Relaxed structures from a DFT study of V on Si's site at the C core of the basal 30° Shockley partial in SiC (P63mc)

They can include metastable forms and reference structures, such as a clean host or a free molecule. Learned potentials proposed many of the starting structures, and made any amorphous part.

The defect in the dipole's cell (C448Si447V, charge -1), relaxed in r2SCAN:
896
Lattice="19.1785 -20.1684 -0.681 18.2296 20.1684 0.7312 0 0 12.3107" pbc="T T T"
Si 20.817 -2.2 0.132
C 15.383 -0.333 0.071
V 11.795 0.307 0.121
C 17.266 -17.957 0.194
Si 20.835 -17.334 0.198
C 20.898 -5.353 0.242
Si 19.105 -4.729 0.229
C 19.054 -2.835 0.156
C 24.433 -2.8 0.185
Si 15.477 -2.222 0.187
Si 26.208 -2.137 0.197
C 15.55 -15.436 0.287
C 20.884 -15.442 0.251
Si 19.112 -14.81 0.261
C 19.139 -12.914 0.292
C 24.496 -12.922 0.316
Si 15.583 -12.288 0.325
Si 20.924 -12.29 0.293
C 15.592 -10.405 0.324
C 20.931 -10.398 0.303
Si 17.368 -9.772 0.303
Si 22.713 -9.762 0.325
C 17.361 -7.88 0.284
C 22.706 -7.86 0.318
Si 15.58 -7.26 0.299
Si 20.918 -7.244 0.284
C 15.56 -5.377 0.27
Si 13.776 -4.753 0.309
Si 24.473 -4.696 0.279
C 13.728 -2.865 0.271
C 13.804 -12.905 0.365
C 10.257 -10.391 0.428
C 26.286 -10.4 0.386
Si 12.036 -9.772 0.376
C 12.033 -7.892 0.357
Si 10.255 -7.274 0.415
Si 26.284 -7.211 0.393
C 10.254 -5.403 0.422
C 26.281 -5.299 0.359
Si 10.258 -2.314 0.43
Si 28.07 -9.768 0.452
C 28.066 -7.855 0.478
Si 8.483 -4.776 0.506
Si 29.895 -4.699 0.544
C 10.259 -0.485 0.473
C 31.673 -5.35 0.598
C 8.488 -2.901 0.563
C 29.939 -2.802 0.605
C 3.225 -2.841 0.669
Si 5.011 -2.216 0.654
Si 31.752 -2.192 0.691
C 5.09 -0.322 0.748
Si 8.632 0.273 0.735
C 31.878 -0.297 0.838
Si 3.336 0.312 0.776
Si 35.419 0.321 0.841
Si 30.141 0.344 0.911
C 3.424 2.204 0.876
Si 7.034 2.802 0.948
C 8.817 2.147 1.008
C 30.2 2.242 1.026
Si 33.737 2.845 0.963
C 7.078 4.698 1
Si 5.296 5.343 0.968
Si 7.108 7.863 1.042
Si 28.479 2.972 1.143
Si 10.688 5.295 1.12
Si 32.016 5.374 1.071
C 10.687 7.213 1.124
C 28.489 4.827 1.164
Si 26.709 5.422 1.241
C 26.707 7.298 1.233
Si 12.47 7.852 1.204
Si 28.487 7.906 1.173
C 12.463 9.754 1.216
Si 24.927 10.404 1.229
C 24.93 12.284 1.224
Si 12.472 12.922 1.249
C 24.998 2.253 1.315
C 12.493 4.684 1.253
C 23.182 4.753 1.322
Si 16.075 5.347 1.323
Si 21.404 5.373 1.341
C 16.052 7.245 1.281
C 21.384 7.265 1.309
Si 17.827 7.876 1.303
Si 23.154 7.899 1.285
C 17.818 9.765 1.292
C 23.15 9.778 1.267
Si 14.248 10.389 1.261
Si 19.597 10.4 1.293
C 14.253 12.291 1.283
C 19.604 12.293 1.302
Si 17.828 12.916 1.31
Si 23.162 12.914 1.271
C 17.853 14.805 1.342
C 23.178 14.797 1.303
Si 16.082 15.438 1.341
Si 21.415 15.435 1.34
Si 25.073 0.353 1.437
C 14.34 2.182 1.417
C 19.707 2.215 1.425
Si 12.521 2.783 1.355
Si 17.916 2.834 1.423
Si 23.223 2.866 1.371
C 17.865 4.725 1.355
C 16.131 17.334 1.402
Si 17.922 17.964 1.42
C 23.344 -0.297 1.525
Si 19.805 0.319 1.53
C 17.998 19.859 1.499
C 18.059 -0.323 1.567
Si 14.469 0.282 1.604
C 19.928 -17.959 1.723
Si 18.165 -17.329 1.741
C 16.393 -2.849 1.726
C 21.732 -2.823 1.693
Si 18.148 -2.212 1.681
Si 23.501 -2.181 1.688
C 18.212 -15.44 1.795
Si 16.444 -14.806 1.825
Si 21.788 -14.813 1.801
C 21.815 -12.914 1.831
Si 18.25 -12.291 1.835
C 18.259 -10.403 1.84
Si 20.038 -9.768 1.839
C 14.699 -7.888 1.848
C 20.031 -7.872 1.825
Si 18.247 -7.254 1.816
C 18.227 -5.366 1.779
C 23.583 -5.334 1.82
Si 16.44 -4.741 1.791
Si 21.783 -4.718 1.775
C 27.207 -2.721 1.817
Si 12.843 -2.265 1.835
C 12.745 -0.405 1.77
C 16.469 -12.914 1.855
Si 12.923 -12.275 1.914
Si 23.603 -12.292 1.853
C 12.928 -10.4 1.906
C 23.608 -10.394 1.871
Si 14.703 -9.774 1.868
Si 25.392 -9.759 1.915
C 25.387 -7.847 1.921
Si 12.918 -7.273 1.885
Si 23.597 -7.23 1.862
C 12.906 -5.398 1.871
Si 27.191 -4.654 1.904
Si 9.365 -9.772 1.975
C 9.364 -7.897 1.961
Si 7.591 -7.272 2.025
Si 28.965 -7.224 2.035
Si 11.127 -4.781 1.959
C 11.097 -2.897 1.989
C 7.598 -5.4 2.051
C 28.975 -5.318 2.052
Si 5.84 -4.746 2.112
Si 7.653 -2.247 2.14
Si 29.051 -2.16 2.145
Si 32.581 -4.723 2.161
C 5.869 -2.856 2.175
C 32.631 -2.825 2.229
Si 2.352 -2.207 2.219
Si 34.43 -2.201 2.268
C 7.749 -0.353 2.268
C 2.422 -0.312 2.295
Si 0.668 0.318 2.318
Si 5.992 0.294 2.309
Si 27.635 0.55 2.348
C 34.517 -0.306 2.367
Si 32.76 0.329 2.404
Si 4.335 2.825 2.437
C 29.273 -0.293 2.456
C 6.108 2.186 2.455
C 32.842 2.219 2.497
C 4.386 4.719 2.492
Si 9.77 2.727 2.626
Si 31.09 2.861 2.567
C 9.788 4.649 2.63
C 31.123 4.749 2.615
Si 7.996 5.31 2.563
C 8.005 7.225 2.587
C 27.619 2.369 2.706
Si 29.368 5.419 2.695
C 29.375 7.295 2.704
Si 9.791 7.848 2.654
C 9.786 9.756 2.68
Si 11.568 10.392 2.745
Si 25.851 2.918 2.825
C 25.826 4.791 2.798
Si 13.393 5.326 2.796
Si 24.053 5.398 2.845
C 13.374 7.23 2.758
C 18.721 7.255 2.848
C 24.042 7.283 2.821
Si 15.153 7.864 2.808
Si 20.493 7.885 2.845
Si 25.817 7.906 2.778
C 15.143 9.759 2.806
C 20.486 9.771 2.83
C 25.815 9.778 2.76
Si 16.925 10.394 2.829
Si 22.263 10.405 2.81
C 11.569 12.301 2.773
C 16.931 12.291 2.843
C 22.269 12.293 2.813
Si 15.153 12.915 2.831
Si 20.497 12.917 2.841
C 11.601 2.122 2.886
C 22.358 2.23 2.929
Si 15.239 2.818 2.945
Si 20.577 2.847 2.95
C 15.191 4.711 2.863
C 20.528 4.736 2.891
Si 18.745 5.36 2.887
C 15.178 14.808 2.864
C 20.518 14.803 2.872
Si 18.751 15.437 2.89
C 18.795 17.331 2.948
C 26.054 -0.247 2.99
Si 22.447 0.335 3.044
C 17.042 2.205 2.972
C 15.43 -0.34 3.135
C 20.703 -0.312 3.088
Si 17.163 0.308 3.089
C 19.054 -2.836 3.235
Si 20.816 -2.199 3.21
C 17.266 -17.957 3.27
Si 20.831 -17.332 3.276
C 20.882 -15.44 3.33
Si 19.11 -14.809 3.339
C 15.573 -5.386 3.347
C 20.898 -5.354 3.321
Si 19.106 -4.73 3.306
C 13.765 -2.893 3.348
C 24.449 -2.787 3.261
Si 15.502 -2.229 3.261
Si 26.236 -2.118 3.281
Si 11.791 0.224 3.287
C 15.55 -15.435 3.364
C 13.805 -12.906 3.442
C 19.138 -12.914 3.37
C 24.497 -12.922 3.394
Si 15.584 -12.29 3.402
Si 20.923 -12.29 3.371
C 15.593 -10.408 3.401
C 20.931 -10.398 3.381
Si 17.37 -9.774 3.38
Si 22.713 -9.763 3.403
C 12.034 -7.9 3.435
C 17.366 -7.884 3.361
C 22.706 -7.862 3.396
Si 15.586 -7.267 3.377
Si 20.918 -7.245 3.362
C 26.283 -5.299 3.435
Si 13.792 -4.774 3.39
Si 24.479 -4.69 3.356
C 10.255 -10.392 3.506
C 26.287 -10.402 3.463
Si 12.036 -9.778 3.453
Si 28.07 -9.768 3.529
Si 10.252 -7.293 3.49
Si 26.285 -7.211 3.47
C 10.247 -5.432 3.499
C 28.066 -7.855 3.555
Si 8.479 -4.789 3.591
Si 29.893 -4.7 3.627
Si 10.236 -2.33 3.604
C 31.672 -5.351 3.676
C 8.475 -2.918 3.657
C 3.216 -2.843 3.744
C 29.935 -2.803 3.695
Si 4.996 -2.217 3.731
Si 31.748 -2.188 3.776
C 5.059 -0.323 3.817
Si 3.316 0.313 3.848
C 31.858 -0.294 3.935
Si 8.583 0.256 3.879
Si 35.42 0.321 3.916
Si 30.101 0.352 4.007
C 3.418 2.205 3.955
Si 7.031 2.8 4.032
Si 33.737 2.846 4.04
Si 5.297 5.343 4.047
C 8.808 2.138 4.096
C 30.203 2.24 4.111
C 7.078 4.697 4.08
Si 32.016 5.374 4.148
Si 7.11 7.86 4.121
C 10.217 -0.517 4.159
Si 28.473 2.928 4.23
C 28.484 4.802 4.245
Si 10.697 5.293 4.198
C 10.69 7.212 4.201
C 12.502 4.683 4.323
Si 26.711 5.416 4.319
C 26.708 7.294 4.31
Si 12.472 7.851 4.281
Si 28.486 7.906 4.251
C 12.464 9.754 4.293
C 23.149 9.777 4.344
Si 14.248 10.389 4.339
Si 24.927 10.402 4.306
C 24.929 12.282 4.303
Si 12.472 12.922 4.326
Si 23.16 12.912 4.348
C 24.998 2.262 4.39
Si 12.535 2.783 4.417
Si 23.224 2.866 4.446
C 17.866 4.725 4.433
C 23.181 4.754 4.399
Si 16.076 5.347 4.401
Si 21.403 5.374 4.419
C 16.052 7.245 4.358
C 21.383 7.265 4.386
Si 17.827 7.875 4.381
Si 23.153 7.898 4.362
C 17.818 9.765 4.37
Si 19.597 10.4 4.371
C 14.253 12.291 4.36
C 19.604 12.293 4.379
Si 17.828 12.915 4.387
C 17.852 14.805 4.419
C 23.174 14.793 4.379
Si 16.082 15.438 4.418
Si 21.411 15.433 4.417
Si 25.113 0.37 4.498
C 14.361 2.187 4.488
C 19.709 2.216 4.504
Si 17.918 2.835 4.501
C 16.131 17.333 4.479
Si 17.921 17.964 4.497
C 23.364 -0.288 4.586
Si 19.806 0.32 4.612
C 17.997 19.859 4.575
C 12.856 -0.375 4.747
C 18.061 -0.322 4.652
Si 14.544 0.289 4.655
C 19.925 -17.958 4.801
Si 18.163 -17.329 4.819
C 16.4 -2.85 4.808
C 21.735 -2.82 4.769
Si 18.152 -2.211 4.762
Si 23.506 -2.174 4.761
C 18.211 -15.439 4.873
Si 16.443 -14.806 4.903
Si 21.787 -14.811 4.879
C 16.468 -12.914 4.934
C 21.815 -12.913 4.908
Si 18.25 -12.291 4.914
Si 23.605 -12.294 4.931
C 18.259 -10.404 4.919
C 23.609 -10.395 4.949
Si 14.708 -9.781 4.946
Si 20.038 -9.769 4.917
C 14.709 -7.9 4.925
C 20.032 -7.873 4.903
Si 18.249 -7.255 4.895
Si 23.598 -7.23 4.938
C 12.932 -5.432 4.947
C 18.229 -5.367 4.858
C 23.584 -5.334 4.894
Si 16.444 -4.742 4.87
Si 21.784 -4.716 4.852
C 27.198 -2.731 4.898
Si 12.881 -2.272 4.883
Si 12.923 -12.276 4.992
C 12.929 -10.401 4.985
Si 25.393 -9.76 4.993
C 9.362 -7.901 5.042
C 25.388 -7.846 4.998
Si 12.931 -7.294 4.963
Si 11.157 -4.845 5.021
Si 27.188 -4.658 4.983
C 11.173 -3.018 5.023
Si 9.364 -9.774 5.054
Si 7.589 -7.275 5.105
Si 28.965 -7.226 5.112
C 7.592 -5.404 5.132
C 28.973 -5.321 5.131
Si 5.831 -4.752 5.19
Si 32.583 -4.724 5.238
Si 7.609 -2.245 5.217
Si 29.022 -2.148 5.224
C 5.843 -2.867 5.252
C 32.636 -2.828 5.305
Si 2.347 -2.207 5.298
Si 34.433 -2.201 5.345
C 7.617 -0.356 5.336
C 2.415 -0.312 5.374
C 34.525 -0.306 5.443
Si 0.663 0.319 5.396
Si 5.928 0.299 5.389
C 29.161 -0.263 5.517
Si 32.773 0.33 5.473
C 6.094 2.188 5.533
Si 4.329 2.83 5.516
C 32.846 2.22 5.575
Si 31.095 2.863 5.642
C 4.384 4.722 5.569
Si 8.002 5.306 5.64
Si 9.796 2.727 5.696
C 9.796 4.649 5.705
C 31.125 4.751 5.692
C 8.007 7.222 5.664
Si 9.792 7.848 5.731
C 27.59 2.372 5.779
Si 29.37 5.421 5.764
C 13.375 7.231 5.834
C 29.376 7.295 5.779
C 9.786 9.756 5.757
C 25.814 9.777 5.838
Si 11.569 10.392 5.823
C 10.253 -0.525 5.913
C 11.642 2.15 5.948
Si 25.836 2.929 5.9
C 15.192 4.714 5.941
C 25.82 4.798 5.878
Si 13.394 5.326 5.872
Si 24.05 5.401 5.923
C 18.721 7.255 5.926
C 24.04 7.284 5.899
Si 15.153 7.865 5.886
Si 20.493 7.885 5.923
Si 25.816 7.904 5.855
C 15.144 9.759 5.884
C 20.486 9.771 5.908
Si 16.925 10.394 5.907
Si 22.263 10.404 5.888
C 11.569 12.301 5.85
C 16.932 12.291 5.921
C 22.268 12.292 5.891
Si 15.153 12.915 5.909
Si 20.497 12.917 5.919
C 15.179 14.807 5.941
C 25.948 -0.285 6.047
C 22.361 2.23 6.007
Si 15.241 2.821 6.022
Si 20.579 2.847 6.029
C 20.528 4.736 5.97
Si 18.745 5.36 5.965
C 20.516 14.802 5.951
Si 18.75 15.437 5.968
C 18.792 17.331 6.026
Si 22.459 0.336 6.115
Si 27.589 0.554 6.143
C 17.043 2.206 6.051
C 15.427 -0.334 6.224
C 20.712 -0.311 6.167
Si 11.883 0.254 6.196
Si 17.161 0.31 6.177
C 17.265 -17.957 6.35
C 19.057 -2.834 6.315
C 24.432 -2.8 6.341
Si 15.504 -2.223 6.341
Si 20.819 -2.199 6.289
Si 20.829 -17.331 6.354
C 15.549 -15.435 6.443
C 20.881 -15.44 6.407
Si 19.11 -14.808 6.417
C 19.138 -12.913 6.448
Si 20.923 -12.289 6.449
C 17.366 -7.883 6.44
Si 20.919 -7.244 6.44
C 15.572 -5.383 6.426
C 20.899 -5.354 6.398
Si 19.107 -4.729 6.385
Si 24.473 -4.696 6.434
C 13.765 -2.876 6.422
Si 26.208 -2.137 6.352
C 13.804 -12.906 6.521
C 24.5 -12.926 6.471
Si 15.584 -12.29 6.482
C 15.593 -10.408 6.481
C 20.931 -10.398 6.459
C 26.287 -10.402 6.54
Si 12.037 -9.778 6.532
Si 17.369 -9.774 6.459
Si 22.713 -9.763 6.48
C 12.035 -7.901 6.513
C 22.707 -7.861 6.474
Si 15.586 -7.265 6.454
Si 26.284 -7.211 6.548
C 26.281 -5.299 6.515
Si 13.79 -4.765 6.465
Si 10.267 -2.326 6.508
C 10.256 -10.394 6.585
Si 28.07 -9.768 6.606
C 28.066 -7.855 6.633
Si 10.252 -7.292 6.572
C 10.25 -5.432 6.573
Si 8.485 -4.78 6.659
Si 29.895 -4.699 6.7
C 8.491 -2.903 6.707
C 31.673 -5.35 6.753
C 3.211 -2.845 6.824
C 29.939 -2.802 6.76
Si 4.989 -2.217 6.811
Si 31.753 -2.192 6.847
Si 8.684 0.219 6.822
C 5.034 -0.324 6.902
Si 3.305 0.315 6.932
C 31.878 -0.297 6.994
Si 35.418 0.321 6.997
C 3.414 2.207 7.033
Si 30.141 0.344 7.067
Si 7.05 2.778 7.101
Si 33.737 2.845 7.119
Si 5.303 5.336 7.123
C 8.847 2.109 7.157
C 30.2 2.242 7.182
C 7.088 4.684 7.154
Si 32.015 5.374 7.226
Si 7.111 7.859 7.197
Si 28.479 2.972 7.298
C 28.489 4.827 7.319
Si 10.698 5.296 7.276
C 10.69 7.215 7.279
Si 28.486 7.904 7.329
C 12.502 4.693 7.402
Si 26.708 5.421 7.397
C 16.052 7.246 7.437
C 26.707 7.297 7.388
Si 12.472 7.853 7.358
Si 23.153 7.898 7.44
C 12.464 9.755 7.37
C 17.818 9.766 7.448
C 23.149 9.777 7.423
Si 14.248 10.39 7.416
Si 19.597 10.4 7.449
Si 24.927 10.401 7.385
C 14.253 12.291 7.438
C 24.928 12.281 7.382
Si 12.472 12.923 7.404
Si 23.159 12.911 7.428
C 24.998 2.253 7.471
Si 12.535 2.795 7.492
Si 23.223 2.865 7.527
C 17.865 4.726 7.512
C 23.182 4.753 7.478
Si 16.075 5.348 7.479
Si 21.403 5.373 7.497
C 21.383 7.265 7.465
Si 17.827 7.876 7.459
C 19.604 12.293 7.457
Si 17.828 12.916 7.465
C 17.852 14.805 7.498
C 23.172 14.791 7.459
Si 16.081 15.438 7.496
Si 21.41 15.433 7.496
Si 25.074 0.353 7.593
C 14.354 2.192 7.565
C 19.708 2.216 7.583
Si 17.917 2.835 7.58
C 16.13 17.334 7.558
Si 17.921 17.964 7.577
C 18.06 -0.321 7.732
C 23.344 -0.297 7.682
Si 14.486 0.293 7.727
Si 19.807 0.32 7.691
C 17.997 19.859 7.657
Si 18.15 -2.21 7.842
Si 23.501 -2.181 7.845
C 12.75 -0.354 7.788
C 19.926 -17.958 7.88
Si 18.164 -17.329 7.897
C 18.227 -5.366 7.936
Si 16.441 -4.739 7.949
Si 21.783 -4.718 7.931
C 16.396 -2.846 7.89
C 21.732 -2.823 7.851
Si 12.846 -2.242 7.945
C 18.212 -15.439 7.951
Si 16.444 -14.806 7.981
Si 21.789 -14.813 7.955
C 16.469 -12.914 8.012
C 21.815 -12.914 7.985
Si 18.25 -12.29 7.992
Si 23.605 -12.295 8.007
C 18.259 -10.403 7.997
C 23.609 -10.396 8.025
Si 14.704 -9.775 8.023
Si 20.038 -9.768 7.995
C 14.701 -7.89 8.002
C 20.031 -7.872 7.981
Si 12.921 -7.276 8.038
Si 18.248 -7.253 7.973
Si 23.597 -7.23 8.017
C 12.914 -5.403 8.02
C 23.583 -5.334 7.975
C 27.207 -2.721 7.972
Si 12.923 -12.276 8.071
C 12.928 -10.4 8.064
Si 9.364 -9.772 8.133
Si 25.393 -9.759 8.07
C 9.363 -7.898 8.121
C 25.387 -7.847 8.076
Si 11.138 -4.784 8.082
Si 27.191 -4.654 8.06
C 11.121 -2.915 8.061
Si 7.591 -7.27 8.181
Si 28.965 -7.224 8.19
C 7.597 -5.399 8.204
C 28.975 -5.318 8.207
Si 5.838 -4.746 8.264
Si 32.581 -4.723 8.317
C 5.861 -2.86 8.321
Si 7.643 -2.236 8.28
Si 29.051 -2.16 8.3
C 32.631 -2.825 8.385
Si 2.349 -2.207 8.378
Si 34.431 -2.201 8.425
C 7.697 -0.354 8.355
Si 5.973 0.293 8.433
C 2.417 -0.312 8.46
C 34.517 -0.306 8.524
Si 0.666 0.319 8.479
Si 27.635 0.55 8.503
C 29.273 -0.293 8.611
Si 32.76 0.329 8.56
C 6.107 2.183 8.604
Si 4.338 2.825 8.589
C 4.387 4.719 8.645
C 32.842 2.219 8.653
Si 31.09 2.861 8.723
Si 8.002 5.307 8.716
C 8.006 7.224 8.741
Si 9.793 2.719 8.768
C 9.792 4.65 8.779
C 31.123 4.749 8.771
Si 9.791 7.849 8.808
C 9.786 9.757 8.835
C 27.619 2.369 8.861
Si 13.393 5.334 8.948
Si 29.368 5.418 8.851
C 13.375 7.236 8.912
C 29.375 7.294 8.86
Si 25.817 7.905 8.934
C 25.815 9.778 8.916
Si 11.569 10.392 8.9
C 11.569 12.301 8.928
C 11.632 2.166 9.021
Si 25.851 2.918 8.981
C 15.189 4.714 9.019
C 20.527 4.736 9.048
C 25.826 4.791 8.954
Si 18.744 5.36 9.044
Si 24.053 5.398 9
C 18.72 7.255 9.005
C 24.042 7.283 8.977
Si 15.153 7.866 8.964
Si 20.493 7.885 9.001
C 15.144 9.76 8.962
C 20.486 9.771 8.986
Si 16.925 10.395 8.985
Si 22.263 10.405 8.967
C 16.932 12.292 8.999
C 22.268 12.292 8.97
Si 15.153 12.915 8.987
Si 20.497 12.917 8.998
C 15.178 14.808 9.019
C 20.517 14.802 9.03
Si 18.751 15.437 9.047
C 26.055 -0.247 9.146
C 17.037 2.206 9.129
C 22.357 2.23 9.085
Si 15.235 2.821 9.099
Si 20.576 2.848 9.107
C 18.794 17.33 9.106
C 20.702 -0.311 9.248
Si 17.142 0.309 9.249
Si 22.446 0.335 9.202
C 15.395 -0.331 9.292
Si 11.781 0.266 9.282
C 17.266 -17.957 9.427
Si 20.835 -17.333 9.43
C 19.052 -2.834 9.395
C 24.449 -2.787 9.417
Si 15.483 -2.22 9.416
Si 20.814 -2.199 9.369
Si 26.236 -2.118 9.436
C 10.204 -0.484 9.431
C 15.55 -15.435 9.52
C 20.884 -15.442 9.484
Si 19.112 -14.81 9.495
C 19.139 -12.914 9.525
C 24.497 -12.922 9.549
Si 20.924 -12.29 9.526
C 20.931 -10.398 9.537
Si 17.368 -9.772 9.536
C 17.362 -7.88 9.517
Si 15.581 -7.26 9.532
Si 20.918 -7.244 9.518
C 15.563 -5.377 9.502
C 20.897 -5.354 9.477
Si 13.779 -4.754 9.539
Si 19.104 -4.729 9.464
Si 24.479 -4.69 9.511
C 13.737 -2.865 9.493
C 13.805 -12.905 9.599
Si 15.584 -12.288 9.559
C 15.592 -10.405 9.558
C 26.286 -10.401 9.618
Si 12.036 -9.772 9.609
Si 22.713 -9.763 9.558
C 12.034 -7.893 9.589
C 22.705 -7.862 9.551
Si 10.255 -7.275 9.644
Si 26.285 -7.211 9.625
C 10.253 -5.407 9.643
C 26.283 -5.299 9.59
Si 10.236 -2.258 9.612
C 10.256 -10.39 9.663
Si 28.07 -9.768 9.684
C 28.067 -7.854 9.71
Si 8.484 -4.769 9.736
C 31.672 -5.351 9.831
Si 29.893 -4.7 9.782
C 8.482 -2.903 9.788
C 3.223 -2.842 9.901
C 29.935 -2.803 9.85
Si 5.008 -2.217 9.884
Si 31.747 -2.188 9.932
Si 8.666 0.246 9.921
C 5.082 -0.323 9.974
Si 3.332 0.312 10.007
C 31.858 -0.294 10.09
Si 35.421 0.321 10.074
C 3.423 2.204 10.109
Si 30.101 0.352 10.162
C 8.823 2.139 10.234
Si 7.044 2.793 10.175
Si 33.737 2.845 10.196
C 7.079 4.695 10.231
Si 5.299 5.341 10.199
C 30.203 2.24 10.266
Si 32.017 5.374 10.304
Si 7.108 7.862 10.274
Si 28.473 2.928 10.385
C 28.485 4.802 10.401
Si 10.692 5.3 10.35
C 10.688 7.217 10.356
Si 12.471 7.852 10.437
Si 28.486 7.908 10.407
C 12.464 9.755 10.449
C 24.998 2.262 10.545
C 12.5 4.702 10.477
Si 26.711 5.416 10.475
C 16.051 7.245 10.515
C 21.384 7.266 10.542
C 26.709 7.295 10.466
Si 17.826 7.876 10.537
Si 23.153 7.899 10.517
C 17.818 9.765 10.526
C 23.15 9.778 10.5
Si 14.248 10.389 10.494
Si 19.597 10.4 10.527
Si 24.927 10.404 10.462
C 14.253 12.291 10.516
C 19.603 12.293 10.535
C 24.93 12.284 10.459
Si 12.472 12.922 10.482
Si 17.828 12.916 10.543
Si 23.161 12.914 10.505
C 23.177 14.796 10.536
C 14.344 2.195 10.645
Si 12.525 2.806 10.553
Si 23.224 2.866 10.602
C 17.863 4.725 10.59
C 23.181 4.754 10.554
Si 16.073 5.347 10.558
Si 21.403 5.374 10.574
C 17.853 14.805 10.576
Si 16.082 15.438 10.574
Si 21.414 15.435 10.573
C 16.131 17.333 10.636
C 23.364 -0.289 10.742
Si 25.113 0.37 10.653
C 19.704 2.215 10.661
Si 17.912 2.834 10.658
Si 17.923 17.964 10.655
C 17.999 19.859 10.735
C 18.044 -0.321 10.808
Si 14.479 0.296 10.815
Si 19.796 0.319 10.768
C 21.736 -2.82 10.925
Si 18.14 -2.21 10.919
Si 23.506 -2.174 10.917
C 12.757 -0.368 10.861
C 19.93 -17.96 10.956
Si 18.166 -17.33 10.975
C 18.213 -15.44 11.029
Si 21.789 -14.813 11.033
C 18.223 -5.364 11.014
C 23.584 -5.334 11.049
Si 16.434 -4.737 11.026
Si 21.784 -4.716 11.007
C 16.382 -2.844 10.965
Si 12.827 -2.245 11.035
Si 16.444 -14.806 11.059
C 16.469 -12.914 11.089
C 21.815 -12.914 11.063
Si 12.923 -12.274 11.147
Si 18.25 -12.29 11.069
Si 23.604 -12.293 11.085
C 12.928 -10.397 11.14
C 18.259 -10.402 11.074
C 23.609 -10.395 11.103
Si 14.704 -9.773 11.101
Si 20.037 -9.768 11.073
Si 25.393 -9.759 11.147
C 14.699 -7.888 11.08
C 20.029 -7.872 11.058
Si 12.92 -7.271 11.116
Si 18.245 -7.252 11.05
Si 23.598 -7.23 11.093
C 12.91 -5.398 11.098
Si 27.189 -4.658 11.138
C 27.198 -2.731 11.053
Si 9.366 -9.766 11.209
C 9.367 -7.888 11.197
C 25.388 -7.846 11.154
Si 11.132 -4.779 11.167
C 11.104 -2.919 11.163
Si 7.592 -7.268 11.258
Si 28.965 -7.226 11.268
C 7.599 -5.397 11.283
C 28.973 -5.321 11.286
Si 5.841 -4.744 11.342
Si 32.583 -4.724 11.393
C 5.868 -2.856 11.405
Si 7.65 -2.236 11.359
Si 29.022 -2.148 11.379
C 32.636 -2.828 11.46
Si 2.357 -2.207 11.454
Si 34.433 -2.201 11.501
C 2.431 -0.312 11.534
C 7.728 -0.346 11.47
Si 5.994 0.296 11.527
C 34.524 -0.307 11.599
Si 0.673 0.318 11.554
Si 32.772 0.33 11.628
C 29.16 -0.263 11.672
C 6.109 2.188 11.683
C 32.846 2.22 11.73
Si 4.339 2.826 11.667
C 4.387 4.719 11.723
Si 9.758 2.75 11.836
Si 31.095 2.863 11.797
C 31.125 4.751 11.848
Si 7.991 5.318 11.792
C 8.002 7.23 11.819
C 27.59 2.372 11.934
C 9.777 4.667 11.857
Si 29.37 5.421 11.92
C 29.376 7.296 11.934
Si 9.789 7.849 11.886
C 9.786 9.757 11.913
C 25.821 4.798 12.033
Si 13.389 5.325 12.029
C 13.373 7.23 11.993
Si 15.152 7.864 12.042
Si 25.817 7.907 12.01
C 15.143 9.759 12.039
C 25.817 9.781 11.993
Si 11.568 10.392 11.978
Si 22.263 10.406 12.044
C 11.569 12.301 12.006
C 22.269 12.294 12.047
C 11.589 2.233 12.085
Si 25.836 2.929 12.055
C 15.186 4.711 12.1
C 20.528 4.736 12.125
Si 18.745 5.36 12.12
Si 24.05 5.402 12.078
C 18.721 7.255 12.082
C 24.042 7.286 12.054
Si 20.493 7.886 12.079
C 20.486 9.771 12.064
Si 16.925 10.394 12.062
C 16.932 12.291 12.077
Si 15.153 12.915 12.065
Si 20.498 12.918 12.075
C 15.179 14.807 12.097
C 20.519 14.804 12.107
Si 18.752 15.438 12.124
C 25.948 -0.285 12.202
C 17.032 2.205 12.209
C 22.36 2.23 12.162
Si 15.229 2.818 12.18
Si 20.578 2.847 12.183
C 18.798 17.332 12.183
C 20.709 -0.312 12.319
Si 17.135 0.308 12.332
Si 22.458 0.335 12.268
Si 27.589 0.554 12.298
